Relaxed structures from a DFT study of cyclo[C(CF3)CHC(CF3)OSiO] adsorbed on Ir(211)

They can include metastable forms and reference structures, such as a clean host or a free molecule. Learned potentials proposed many of the starting structures, and made any amorphous part.

A slab (C5F6HIr120O2Si), relaxed in rev-vdW-DF2 with the first 60 atoms held:
135
Lattice="13.643 0 0 -2.7286 13.3674 0 0 0 25" pbc="T T F"
Ir 6.822 0 6
Ir -0.273 1.337 6
Ir 6.276 2.674 6
Ir -0.819 4.01 6
Ir 5.73 5.347 6
Ir -1.364 6.684 6
Ir 5.184 8.02 6
Ir -1.91 9.357 6
Ir 4.639 10.694 6
Ir -2.456 12.031 6
Ir 2.183 0.446 6.788
Ir 8.732 1.782 6.788
Ir 1.637 3.119 6.788
Ir 8.186 4.456 6.788
Ir 1.091 5.792 6.788
Ir 7.64 7.129 6.788
Ir 0.546 8.466 6.788
Ir 7.094 9.803 6.788
Ir 0 11.139 6.788
Ir 6.549 12.476 6.788
Ir 11.187 0.891 7.575
Ir 4.093 2.228 7.575
Ir 10.642 3.565 7.575
Ir 3.547 4.901 7.575
Ir 10.096 6.238 7.575
Ir 3.002 7.575 7.575
Ir 9.55 8.912 7.575
Ir 2.456 10.248 7.575
Ir 9.004 11.585 7.575
Ir 1.91 12.922 7.575
Ir 0 0 8.363
Ir 6.549 1.337 8.363
Ir -0.546 2.674 8.363
Ir 6.003 4.01 8.363
Ir -1.091 5.347 8.363
Ir 5.457 6.684 8.363
Ir -1.637 8.02 8.363
Ir 4.912 9.357 8.363
Ir -2.183 10.694 8.363
Ir 4.366 12.031 8.363
Ir 9.004 0.446 9.151
Ir 1.91 1.782 9.151
Ir 8.459 3.119 9.151
Ir 1.364 4.456 9.151
Ir 7.913 5.792 9.151
Ir 0.819 7.129 9.151
Ir 7.367 8.466 9.151
Ir 0.273 9.803 9.151
Ir 6.822 11.139 9.151
Ir -0.273 12.476 9.151
Ir 4.366 0.891 9.938
Ir 10.914 2.228 9.938
Ir 3.82 3.565 9.938
Ir 10.369 4.901 9.938
Ir 3.274 6.238 9.938
Ir 9.823 7.575 9.938
Ir 2.729 8.912 9.938
Ir 9.277 10.248 9.938
Ir 2.183 11.585 9.938
Ir 8.732 12.922 9.938
Ir 13.34 1.331 10.718
Ir 6.251 2.667 10.718
Ir 12.798 4.003 10.717
Ir 5.705 5.342 10.719
Ir 12.255 6.676 10.71
Ir 5.159 8.018 10.72
Ir 11.71 9.353 10.72
Ir 4.634 10.693 10.703
Ir 11.161 12.03 10.711
Ir 4.07 13.36 10.72
Ir 2.143 0.431 11.459
Ir 8.698 1.773 11.452
Ir 1.599 3.111 11.451
Ir 8.151 4.45 11.452
Ir 1.053 5.789 11.459
Ir 7.606 7.125 11.457
Ir 0.511 8.474 11.473
Ir 7.065 9.797 11.458
Ir -0.04 11.124 11.474
Ir 6.52 12.466 11.456
Ir 2.47 10.255 12.245
Ir 11.195 0.876 12.27
Ir 4.095 2.23 12.255
Ir 10.645 3.572 12.267
Ir 3.55 4.901 12.257
Ir 10.098 6.254 12.286
Ir 3.001 7.582 12.257
Ir 9.548 8.917 12.279
Ir 9.016 11.554 12.304
Ir 1.913 12.917 12.258
Ir 6.54 1.334 13.141
Ir 13.091 2.666 13.142
Ir 5.992 4.007 13.144
Ir -1.09 5.342 13.133
Ir 5.444 6.681 13.14
Ir 12 7.985 13.087
Ir 4.356 12.026 13.149
Ir -2.724 13.364 13.126
Ir 4.897 9.362 13.152
Ir 11.428 10.681 13.186
Ir 8.976 0.445 13.772
Ir 1.888 1.784 13.779
Ir 8.428 3.109 13.773
Ir 1.342 4.449 13.779
Ir 7.864 5.766 13.779
Ir 0.815 7.115 13.784
Ir 7.308 8.459 13.777
Ir 6.772 11.135 13.782
Ir -0.282 12.505 13.791
Ir 0.298 9.809 13.905
Ir 4.274 0.886 14.5
Ir 10.8 2.21 14.498
Ir 3.721 3.545 14.499
Ir 10.261 4.855 14.503
Ir 3.181 6.209 14.5
Ir 9.672 7.51 14.544
Ir 2.662 8.872 14.507
Ir 2.116 11.595 14.508
Ir 8.622 12.937 14.504
Ir 9.159 10.277 14.627
Si -1.49 9.82 15.342
O 11.858 8.362 16.165
C 10.53 8.017 16.394
C 9.576 9.143 16.544
C 10.034 10.535 16.547
O 11.393 10.836 16.48
H 8.64 8.92 17.057
F 11.216 5.88 17.225
F 9.492 12.775 17.186
C 10.464 6.971 17.507
C 9.363 11.467 17.55
F 9.192 6.56 17.718
F 8.044 11.206 17.673
F 10.926 7.487 18.671
F 9.927 11.341 18.77

A slab (C5F6HIr120O2Si), relaxed in rev-vdW-DF2 with the first 60 atoms held:
135
Lattice="13.643 0 0 -2.7286 13.3674 0 0 0 25" pbc="T T F"
Ir 6.822 0 6
Ir -0.273 1.337 6
Ir 6.276 2.674 6
Ir -0.819 4.01 6
Ir 5.73 5.347 6
Ir -1.364 6.684 6
Ir 5.184 8.02 6
Ir -1.91 9.357 6
Ir 4.639 10.694 6
Ir -2.456 12.031 6
Ir 2.183 0.446 6.788
Ir 8.732 1.782 6.788
Ir 1.637 3.119 6.788
Ir 8.186 4.456 6.788
Ir 1.091 5.792 6.788
Ir 7.64 7.129 6.788
Ir 0.546 8.466 6.788
Ir 7.094 9.803 6.788
Ir 0 11.139 6.788
Ir 6.549 12.476 6.788
Ir 11.187 0.891 7.575
Ir 4.093 2.228 7.575
Ir 10.642 3.565 7.575
Ir 3.547 4.901 7.575
Ir 10.096 6.238 7.575
Ir 3.002 7.575 7.575
Ir 9.55 8.912 7.575
Ir 2.456 10.248 7.575
Ir 9.004 11.585 7.575
Ir 1.91 12.922 7.575
Ir 0 0 8.363
Ir 6.549 1.337 8.363
Ir -0.546 2.674 8.363
Ir 6.003 4.01 8.363
Ir -1.091 5.347 8.363
Ir 5.457 6.684 8.363
Ir -1.637 8.02 8.363
Ir 4.912 9.357 8.363
Ir -2.183 10.694 8.363
Ir 4.366 12.031 8.363
Ir 9.004 0.446 9.151
Ir 1.91 1.782 9.151
Ir 8.459 3.119 9.151
Ir 1.364 4.456 9.151
Ir 7.913 5.792 9.151
Ir 0.819 7.129 9.151
Ir 7.367 8.466 9.151
Ir 0.273 9.803 9.151
Ir 6.822 11.139 9.151
Ir -0.273 12.476 9.151
Ir 4.366 0.891 9.938
Ir 10.914 2.228 9.938
Ir 3.82 3.565 9.938
Ir 10.369 4.901 9.938
Ir 3.274 6.238 9.938
Ir 9.823 7.575 9.938
Ir 2.729 8.912 9.938
Ir 9.277 10.248 9.938
Ir 2.183 11.585 9.938
Ir 8.732 12.922 9.938
Ir 13.347 1.333 10.719
Ir 6.272 2.673 10.703
Ir 12.798 4.01 10.711
Ir 5.707 5.34 10.72
Ir 12.249 6.678 10.717
Ir 5.159 8.014 10.718
Ir 11.706 9.35 10.717
Ir 4.614 10.689 10.719
Ir 11.163 12.023 10.71
Ir 4.067 13.365 10.72
Ir 2.148 0.454 11.473
Ir 8.702 1.776 11.458
Ir 1.597 3.104 11.474
Ir 8.157 4.446 11.456
Ir 1.052 5.778 11.459
Ir 7.606 7.12 11.452
Ir 0.508 8.457 11.451
Ir 7.06 9.797 11.452
Ir -0.038 11.136 11.459
Ir 6.515 12.472 11.457
Ir 4.108 2.235 12.245
Ir 11.185 0.897 12.279
Ir 10.653 3.534 12.304
Ir 3.55 4.896 12.258
Ir 10.103 6.223 12.27
Ir 3.003 7.577 12.255
Ir 9.553 8.918 12.267
Ir 2.458 10.248 12.257
Ir 9.006 11.602 12.286
Ir 1.91 12.928 12.257
Ir 5.993 4.006 13.149
Ir -1.087 5.344 13.126
Ir 5.449 6.681 13.141
Ir 12 8.013 13.142
Ir 4.9 9.354 13.144
Ir -2.182 10.689 13.134
Ir 4.353 12.028 13.14
Ir 10.908 13.332 13.088
Ir 6.534 1.341 13.152
Ir 13.065 2.662 13.186
Ir 8.945 0.438 13.778
Ir 8.409 3.114 13.782
Ir 1.355 4.485 13.792
Ir 7.884 5.792 13.772
Ir 0.797 7.131 13.779
Ir 7.336 8.456 13.773
Ir 0.25 9.796 13.778
Ir 6.772 11.113 13.78
Ir -0.277 12.462 13.784
Ir 1.935 1.788 13.904
Ir 4.298 0.852 14.506
Ir 3.753 3.575 14.508
Ir 10.26 4.917 14.504
Ir 3.183 6.233 14.5
Ir 9.708 7.557 14.499
Ir 2.629 8.893 14.499
Ir 9.169 10.202 14.502
Ir 2.089 11.556 14.501
Ir 8.581 12.857 14.543
Ir 10.796 2.257 14.627
Si 0.147 1.803 15.342
O 13.495 0.347 16.168
C 12.166 0.002 16.394
C 11.213 1.129 16.544
C 11.671 2.519 16.546
O 13.03 2.82 16.478
H 10.276 0.905 17.057
F 11.126 4.763 17.174
F 10.128 11.238 17.233
C 11 3.456 17.546
C 9.369 12.324 17.509
F 9.682 3.193 17.672
F 8.096 11.908 17.709
F 9.818 12.844 18.675
F 11.566 3.339 18.765
